Relaxed structures: amorphous Ge16Se54S30

A learned potential made each cell by melting and quenching, and DFT then relaxed it at 0 K.

A cell of the glass, with its volume free (16 Ge, 30 S and 54 Se atoms), relaxed in r2SCAN+rVV10:
100
Lattice="14.4876 0 0 0 14.4876 0 0 0 14.4876" pbc="T T T"
Se 12.965 6.407 0.044
Se 7.792 13.194 0.184
S 6.397 2.681 0.538
Ge 4.31 1.772 0.654
S 13.004 11.173 0.705
S 0.014 4.991 0.84
Se 1.936 11.686 0.824
Se 1.385 8.425 1.106
Se 10.851 10.981 1.09
Se 6.24 4.681 1.419
Se 7.532 11.245 1.447
S 13.055 1.99 1.464
S 9.601 3.731 1.637
Se 4.837 14.119 1.666
Ge 12.682 14.311 1.879
Se 2.874 3.086 1.978
S 2.644 10.023 2.017
Ge 11.075 2.268 2.47
Se 10.372 14.485 2.481
S 10.653 8.096 2.786
Se 3.009 13.985 3.132
Se 4.827 7.433 3.342
Se 6.801 12.107 3.597
Ge 9.719 4.653 3.667
Ge 3.383 1.739 3.849
Ge 6.09 4.148 3.76
S 9.374 6.877 3.8
Se 14.028 13.716 3.757
S 13.677 9.828 4.229
S 10.778 11.524 4.318
Se 5.693 1.919 4.386
S 11.362 3.321 4.432
S 0.484 3.309 4.453
Ge 11.499 9.373 4.469
Se 4.418 5.534 4.685
Se 7.258 10.188 4.804
Ge 12.937 11.89 4.793
Se 5.126 9.146 4.921
S 7.914 4.52 5.014
S 1.629 7.169 4.96
Se 12.697 6.111 5.196
S 1.941 2.306 5.499
Ge 0.426 5.319 5.458
Se 8.845 1.84 5.974
Se 10.027 14.299 6.238
Se 10.68 8.772 6.608
S 4.007 14.412 6.733
Se 6.032 13.602 7.025
Ge 1.488 7.31 7.193
Ge 12.45 7.331 7.203
Se 13.12 12.076 7.164
Se 7.417 6.925 7.266
Se 1.007 11.887 7.253
Ge 7.207 1.161 7.567
S 1.032 5.135 7.594
S 10.337 4.846 7.725
S 5.637 2.722 8.032
Se 14.228 8.639 8.04
S 3.395 7.958 8.168
S 7.759 8.8 8.317
S 8.452 5.245 8.368
Se 10.066 11.928 8.555
Ge 10.259 14.31 8.595
S 11.692 5.95 8.819
Ge 3.481 0.329 8.877
S 1.316 0.885 8.91
Se 12.133 1.253 8.921
Ge 1.151 13.143 9.255
Se 8.368 0.794 9.627
S 4.889 1.872 9.745
Se 6.006 9.136 9.701
S 2.691 7.539 10.042
Se 3.379 12.748 10.04
Se 3.022 5.321 10.278
S 12.095 9.797 10.302
S 10.563 11.082 10.561
Se 13.897 12.864 10.847
S 12.427 1.512 11.132
Se 7.83 5.895 11.215
Se 7.22 12.242 11.2
Se 13.964 10.617 11.388
Se 7.614 3.6 11.528
Se 14.442 5.316 11.554
Se 6.998 9.89 11.647
Se 4.427 5.089 12.084
Se 10.598 1.097 12.241
Se 12.354 5.128 12.68
Se 9.454 3.04 12.917
Se 3.323 1.487 12.958
Se 6.071 13.118 13.033
Se 10.463 8.162 13.119
Se 2.353 10.859 13.08
Se 7.037 6.83 13.238
Se 1.09 1.961 13.389
Ge 1.094 4.373 13.427
Se 9.851 10.39 13.52
Se 2.547 8.539 13.573
S 3.082 5.317 13.859
Se 13.224 13.212 14.35
Se 9.046 6.887 14.472

A cell of the glass, with its volume free (16 Ge, 30 S and 54 Se atoms), relaxed in r2SCAN+rVV10:
100
Lattice="14.4335 0 0 0 14.4335 0 0 0 14.4335" pbc="T T T"
Ge 12.66 4.114 0.162
S 5.588 5.707 0.332
Se 3.723 4.38 0.399
Se 7.724 2.737 0.521
Se 2.694 9.422 0.473
Ge 10.365 9.488 0.92
Se 8.485 12.575 0.926
Se 6 1.246 1.001
Se 8.192 10.328 1.409
Se 2.143 5.593 1.574
Se 4.645 8.759 1.594
Ge 13.719 9.994 1.594
S 10.384 7.403 1.758
S 11.718 10.941 1.896
Se 13.892 7.689 2.15
Se 12.224 0.511 2.301
Se 9.855 0.901 2.376
S 12.637 4.525 2.367
S 5.274 12.009 2.534
Se 4.704 2.148 2.775
Se 7.456 5.099 2.843
S 8.94 13.482 2.968
Se 0.998 2.153 3.191
Ge 13.086 2.524 3.247
Se 3.686 13.349 3.285
Se 0.599 10.949 3.351
Se 4.765 10.076 3.521
S 2.399 5.207 3.758
S 6.803 6.984 3.791
Se 10.484 7.737 3.931
S 4.911 0.512 4.219
Ge 12.881 8.078 4.231
Se 9.084 4.152 4.332
Se 0.825 0.252 4.561
Se 3.328 6.983 4.67
Se 13.402 10.343 4.945
Se 8.132 2.154 5.003
S 5.396 6.44 5.19
Se 12.393 2.812 5.487
Se 7.492 11.027 5.602
S 13.5 6.595 5.837
Ge 13.692 0.97 6.216
S 12.546 13.47 6.344
Se 2.3 11.795 6.473
Se 5.976 12.561 6.561
S 0.493 7.658 6.835
S 9.333 11.3 6.819
Se 7.243 2.935 7.114
S 10.555 7.852 7.219
Se 4.345 10.953 7.23
Se 3.526 0.994 7.319
Se 6.721 8.124 7.664
Se 4.632 4.987 8.001
Se 13.859 9.251 7.966
S 7.151 0.965 8.111
S 0.046 1.69 8.152
S 1.269 12.49 8.284
Se 10.083 4.017 8.36
S 3.164 8.297 8.445
Ge 8.875 8.546 8.519
Se 12.055 13.234 8.456
Se 9.924 14.275 8.499
Ge 1.704 0.247 8.639
Se 6.548 6.003 8.838
S 8.959 10.79 8.753
Ge 5.107 0.99 9.073
S 11.964 4.937 9.11
Ge 11.33 7.068 9.178
Se 0.916 5.244 9.258
Ge 3.064 6.224 9.331
Se 13.158 8.346 10.015
S 5.017 13.483 10.192
Se 8.961 3.379 10.315
Ge 10.068 1.268 10.424
S 9.419 7.394 10.358
Se 4.659 2.878 10.459
Ge 3.938 8.858 10.452
Se 6.084 9.85 10.613
Se 12.389 1.629 10.814
Se 1.544 0.424 11.004
Se 2.433 10.501 11.257
Se 1.067 4.259 11.382
Se 3.813 6.733 11.535
Ge 3.711 14.295 11.825
S 9.087 0.085 12.097
S 10.59 13.133 12.164
Se 4.837 1.809 12.565
Se 0.706 6.07 12.833
Se 5.892 9.881 12.972
S 12.417 10.651 13.014
Ge 12.235 1.583 13.149
S 10.97 9.223 13.161
Ge 3.69 10.803 13.215
Se 12.837 6.08 13.285
Se 6.813 4.427 13.51
S 14.186 9.988 13.803
Se 3.551 13.09 13.855
Se 11.841 13.804 13.905
S 14.108 2.504 14.015
S 10.775 3.079 13.995

A cell of the glass, with its volume free (16 Ge, 30 S and 54 Se atoms), relaxed in r2SCAN+rVV10:
100
Lattice="14.4667 0 0 0 14.4667 0 0 0 14.4667" pbc="T T T"
Se 12.558 11.115 0.116
Ge 10.798 12.719 0.051
Se 5.908 14.056 0.167
S 8.779 11.801 0.287
Se 0.485 5.019 0.535
Se 3.944 0.859 0.749
Se 9.791 2.911 0.909
S 8.46 6.118 1.212
Se 11.199 14.276 1.829
Se 5.897 3.704 1.979
Se 1.373 3.392 2.067
S 10.285 9.114 2.125
Se 6.439 10.017 2.142
Se 12.037 10.414 2.311
Ge 8.707 10.739 2.253
Ge 9.69 4.7 2.47
Se 4.75 1.746 2.721
Se 11.867 5.576 2.725
Se 9.066 14.177 2.786
S 3.246 6.383 2.95
Se 0.113 7.679 3.328
Ge 4.976 5.123 3.642
Se 14.461 0.234 3.819
S 5.523 13.072 3.763
Se 6.457 6.95 3.948
S 0.59 3.922 4.024
Se 9.158 12.22 4.067
Ge 5.663 10.876 4.207
Ge 1.508 5.969 4.277
Se 8.819 3.926 4.533
S 3.481 10.261 4.454
S 1.97 0.044 4.878
Ge 11.547 6.482 4.895
S 9.634 7.634 5.177
Se 13.242 8.124 5.194
Ge 8.097 6.022 5.342
Se 11.345 1.608 5.439
Se 4.616 3.854 5.626
S 5.326 14.075 5.621
S 3.609 8.639 5.684
Ge 13.109 0.015 5.78
Se 7.02 9.907 5.899
S 14.427 11.488 5.948
Se 9.355 0.515 6.026
Se 12.385 12.239 6.216
S 1.789 1.408 6.336
S 11.521 4.855 6.468
Se 1.696 6.257 6.639
Se 5.023 5.693 7.03
Se 4.894 12.573 7.129
S 0.434 4.535 7.248
Se 7.31 5.533 7.543
Se 7.031 11.695 7.504
Se 0.133 0.577 7.607
S 3.658 9.262 7.647
Se 11.611 9.147 7.717
Se 1.04 11.704 7.911
Se 13.024 5.425 7.964
Ge 9.442 0.867 8.378
Se 1.572 9.447 8.366
Se 9.406 8.965 8.561
S 4.581 1.119 8.899
S 3.293 3.829 9.103
Se 11.416 14.275 9.208
Se 9.785 3.047 9.279
S 12.884 8.711 9.458
S 7.715 14.305 9.494
S 3.074 1.857 9.939
Se 9.334 10.862 9.94
S 2.034 5.11 10.015
Se 6.451 1.432 10.246
S 5.312 6.374 10.577
Se 12.88 10.579 10.647
Ge 11.163 1.679 10.662
Se 9.722 6.345 10.906
Se 5.227 9.923 11.031
Se 2.259 12.096 11.028
Se 0.616 13.801 11.058
S 13.216 2.435 11.283
S 3.996 13.367 11.516
Ge 3.391 5.899 11.637
Se 10.799 10.293 11.722
S 8.45 7.774 11.971
Se 10.437 13.356 12.234
Se 2.194 7.847 12.327
Se 6.729 11.14 12.349
S 9.951 1.069 12.446
Ge 6.637 6.51 12.366
Se 10.876 5.292 12.677
S 7.208 4.366 12.751
Ge 4.151 9.004 12.958
S 1.043 0.143 13.099
S 13.059 2.501 13.293
Se 1.435 3.74 13.317
Se 3.736 4.276 13.318
Ge 4.925 12.363 13.313
Ge 9.008 4.693 14.021
Se 13.589 0.438 14.057
Se 5.615 7.589 14.216
Se 3.456 10.798 14.36

A cell of the glass, with its volume free (16 Ge, 30 S and 54 Se atoms), relaxed in r2SCAN+rVV10:
100
Lattice="14.4064 0 0 0 14.4064 0 0 0 14.4064" pbc="T T T"
S 7.94 9.448 0.181
Se 5.409 13.857 0.249
S 0.464 12.484 0.281
Se 11.166 11.041 0.393
Se 8.805 4.978 0.625
S 6.802 5.936 0.615
Ge 2.575 11.788 0.82
Se 2.611 4.742 1.132
Se 2.484 9.42 1.229
Se 7.112 2.038 1.436
Se 4.786 9.182 1.699
Se 6.719 12.645 1.783
Se 0.062 14.004 1.798
Se 10.705 2.268 1.853
Se 8.968 0.691 2.039
Se 14.074 7.254 2.025
S 14.266 3.108 2.058
S 11.551 9.998 2.31
Se 13.714 9.56 2.381
S 1.835 3.193 2.504
S 2.977 12.886 2.73
Se 5.595 2.073 3.221
S 10.874 5.853 3.184
Ge 5.006 12.195 3.389
Se 13.895 12.794 3.732
Se 11.571 13.145 3.708
Se 5.236 5.772 3.768
Se 5.048 9.869 3.926
Se 14.124 6.599 4.25
Se 9.322 7.145 4.255
S 12.335 5.208 4.356
Se 6.136 3.825 4.694
Se 3.06 5.979 4.677
Se 11.528 0.815 4.777
Se 9.751 3.509 5.311
S 5.025 13.402 5.291
Se 7.137 13.585 5.832
Ge 9.204 5.69 6.125
S 3.093 7.64 6.07
Se 12.35 11.125 6.53
Se 10.432 0.16 6.804
Se 0.225 10.745 6.885
Se 1.773 14.398 6.891
S 7.18 5.755 7.09
Se 0.344 3.321 7.328
Se 7.352 11.683 7.286
Ge 9.885 2.39 7.385
S 14.389 5.467 7.385
Se 10.83 6.747 7.463
Se 4.04 10.572 7.608
S 2.544 3.333 7.828
Se 3.732 6.735 8.038
Ge 0.699 12.7 8.183
Se 7.778 2.15 8.38
S 5.549 11.932 8.496
Se 11.256 10.631 8.556
Ge 2.571 1.269 8.722
S 11.5 3.15 8.744
S 13.294 13.875 8.696
Ge 7.444 4.423 8.899
Ge 4.581 8.714 9.031
S 4.75 0.854 9.052
Ge 10.835 5.229 9.258
Se 6.954 8.589 9.261
S 0.691 8.217 9.377
Ge 14.402 6.059 9.559
Ge 11.776 12.654 9.769
Se 5.263 4.395 9.861
S 2.145 12.357 9.907
S 10.057 14.08 9.932
S 8.893 5.268 10.375
Se 1.317 1.431 10.716
Se 5.145 2.205 10.745
Se 1.661 4.916 10.82
Se 12.355 6.161 10.807
Se 13.349 10.126 10.898
S 3.905 8.871 11.169
Ge 7.514 9.812 11.227
Ge 1.725 8.375 11.349
Se 9.822 9.291 11.337
Se 7.114 12.195 11.352
Se 1.252 13.547 11.481
S 12.347 11.931 11.791
Ge 9.794 14.301 12.146
Se 8.945 2.074 12.603
Se 1.257 6.415 12.593
Se 0.594 9.985 12.664
S 8.558 12.614 12.985
Se 6.58 8.623 13.065
S 5.991 5.346 13.243
S 11.685 0.047 13.341
Se 12.687 3.678 13.346
S 9.991 5.982 13.459
S 5.347 3.425 13.637
Se 4.248 12.141 13.568
Se 3.134 3.424 13.665
Ge 10 9.267 13.701
Ge 10.953 2.095 13.891
Se 14.3 2.333 14.326
S 11.179 7.435 14.274

A cell of the glass, with its volume free (16 Ge, 30 S and 54 Se atoms), relaxed in r2SCAN+rVV10:
100
Lattice="14.521 0 0 0 14.521 0 0 0 14.521" pbc="T T T"
Se 10.929 4.3 0.181
Se 13.695 1.923 0.301
Se 9.763 13.471 0.321
Ge 1.427 7.287 0.504
Se 1.412 1.378 0.743
Se 7.604 6.516 0.79
Se 9.654 9.914 0.753
S 2.769 12.294 0.872
Se 3.341 8.599 0.973
S 11.966 13.399 0.954
Se 13.177 9.625 1.109
S 0.737 12.25 1.059
Se 6.046 13.723 1.187
Se 4.714 1.255 1.47
Se 9.897 2.622 1.456
S 8.925 11.946 1.562
Se 7.559 2.801 1.709
S 11.274 5.938 1.7
S 0.267 10.545 2.186
S 0.401 6.645 2.4
S 3.984 4.834 2.618
S 1.292 0.482 2.801
Se 6.903 7.343 2.889
S 12.246 4.997 3.206
Ge 5.849 5.388 3.744
Se 11.523 11.656 3.743
Se 9.224 0.45 3.882
Se 7.242 3.476 3.965
S 2.154 1.765 4.088
Se 0.751 3.502 4.19
Se 1.551 7.217 4.174
S 11.735 8.172 4.174
Ge 2.533 5.052 4.32
Se 2.773 11.747 4.284
Se 12.693 0.275 4.484
Se 5.529 14.426 4.651
Se 10.725 4.593 4.771
Se 10.393 9.951 4.752
Se 6.563 10.772 4.815
S 10.842 1.107 5.277
Se 13.066 12.63 5.322
Ge 4.816 12.269 5.396
Ge 7.726 14.108 5.52
Ge 10.809 6.796 5.644
Se 8.5 7.353 5.932
Se 5.348 6.099 5.976
Se 1.855 10.432 6.004
Se 8.047 11.855 6.277
Se 3.586 4.586 6.376
Se 1.144 14.11 6.738
Se 7.892 0.865 7.513
S 11.896 6.974 7.581
Ge 2.183 12.162 7.589
Se 8.56 8.999 7.673
Se 4.531 12.458 7.773
S 1.058 2.813 7.903
Se 8.574 5.038 7.986
S 11.908 3.28 8.218
S 9.834 0.056 8.257
Ge 10.896 5.259 8.58
Ge 0.839 0.754 8.786
S 6.726 8.777 8.797
S 0.505 6.165 8.901
S 11.576 10.925 9.119
S 8.398 3.349 9.444
S 1.129 11.436 9.405
S 9.661 11.327 9.52
Se 13.215 0.179 9.649
Ge 0.965 4.129 9.689
Se 9.56 13.499 10.137
Se 2.758 0.608 10.214
Ge 12.442 2.368 10.199
S 2.982 4.37 10.675
S 10.911 5.739 10.751
Se 4.724 11.271 10.765
Se 0.423 7.157 10.876
Se 7.533 8.422 10.861
Se 12.432 10.032 11.077
Ge 9.541 4.046 11.217
Ge 2.444 11.824 11.169
Se 14.113 3.455 11.466
S 3.909 7.855 11.466
Se 10.72 2.071 11.838
Ge 2.442 6.217 11.797
Se 6.073 4.814 11.936
Ge 5.936 7.156 12.086
Se 2.036 13.969 12.091
S 11.489 11.283 12.542
S 1.513 10.35 12.562
Se 9.506 10.267 13.012
Se 5.264 10.844 13.049
Se 8.153 4.648 13.06
Se 6.966 1.548 13.255
Se 6.376 13.762 13.415
Se 4.737 2.114 13.843
Se 12.927 14.438 13.821
S 2.093 5.472 13.877
Se 14.018 8.105 13.919
S 6.812 8.093 13.966
Ge 3.12 10.477 14.07

A cell of the glass, with its volume free (16 Ge, 30 S and 54 Se atoms), relaxed in r2SCAN+rVV10:
100
Lattice="14.255 0 0 0 14.255 0 0 0 14.255" pbc="T T T"
Se 2.991 5.849 0.451
S 13.827 12.128 0.45
S 8.898 0.879 0.695
Se 7.58 10.677 0.652
Se 13.289 5.797 0.793
Se 11.299 9.275 1.163
Se 9.147 2.794 1.609
Ge 1.115 5.12 1.734
Ge 13.119 2.575 1.763
S 1.097 2.874 1.763
Se 0.885 8.961 1.788
Ge 9.065 9.395 1.998
Se 4.686 5.812 2.114
Se 4.966 9.352 2.247
Ge 0.435 11.244 2.31
Se 9.489 13.521 2.267
Se 8.071 7.263 2.432
Se 12.115 4.624 2.477
Se 7.181 3.076 2.964
Se 2.523 12.117 2.975
S 5.418 13.818 3.043
Se 1.849 0.101 3.065
Se 12.859 0.672 3.222
S 4.247 7.516 3.358
Ge 11.809 9.691 3.452
S 9.839 6.661 3.583
Se 10.576 0.509 3.85
Ge 0.593 8.006 3.937
Se 6.684 12.219 3.876
Se 1.255 5.725 4.023
Se 9.636 10.38 4.122
Se 13.16 11.501 4.089
S 12.662 7.843 4.435
Se 5.179 10.508 4.354
Se 4.507 2.835 4.524
Ge 5.113 0.594 5.021
Se 10.447 3.428 5.057
Ge 8.038 3.499 5.159
Ge 1.66 0.278 5.449
Se 1.872 9.216 5.546
S 1.06 2.443 5.77
S 7.258 5.511 5.772
Ge 9.263 6.487 5.776
Se 7.379 9.184 6.027
Se 7.206 0.299 6.172
Ge 3.06 3.2 6.394
S 3.598 13.872 6.36
S 10.729 5.003 6.595
Se 0.008 13.45 6.773
S 7.302 2.356 6.947
S 3.01 5.356 6.983
Se 13.354 6.915 7.264
Se 9.221 8.296 7.27
S 5.615 8.556 7.257
Ge 0.675 8.682 7.527
Se 4.614 10.462 7.655
S 11.435 1.279 7.759
S 1.142 11.97 8.028
S 3.744 2.367 8.342
S 13.966 10.563 8.354
Se 9.85 12.27 8.482
S 12.419 2.797 8.757
Ge 3.857 4.55 8.911
S 2.26 8.099 9.036
Se 0.28 2.332 9.178
Se 6.115 5.203 9.263
Ge 11.034 14.118 9.428
Se 13.283 6.147 9.504
Se 5.667 11.372 9.543
Se 11.009 8.743 9.971
S 9.454 3.91 10.111
S 12.946 13.202 10.152
Se 5.72 0.768 10.346
Ge 1.199 6.618 10.319
Ge 10.305 10.981 10.426
S 3.708 0.043 10.938
S 8.748 2.125 10.882
Se 2.653 4.852 10.934
Se 4.877 9.913 11.22
S 10.279 0.86 11.322
S 0.374 1.694 11.288
S 6.152 4.567 11.378
S 10.566 4.874 11.511
S 8.386 11.187 11.604
Se 2.7 10.531 11.665
Se 11.989 12.054 11.782
Se 11.662 8.397 12.194
Se 13.899 9.135 12.247
Se 6.595 14.055 12.313
S 0.816 7.283 12.44
Se 8.077 7.329 12.507
Se 3.293 1.323 12.641
Se 13.993 3.388 12.582
Se 5.929 6.336 12.631
Se 9.388 5.537 13.266
Se 9.127 11.875 13.585
Se 5.442 1.115 13.839
Se 12.328 2.216 13.783
Se 2.991 11.686 13.758
Se 1.317 13.278 13.835
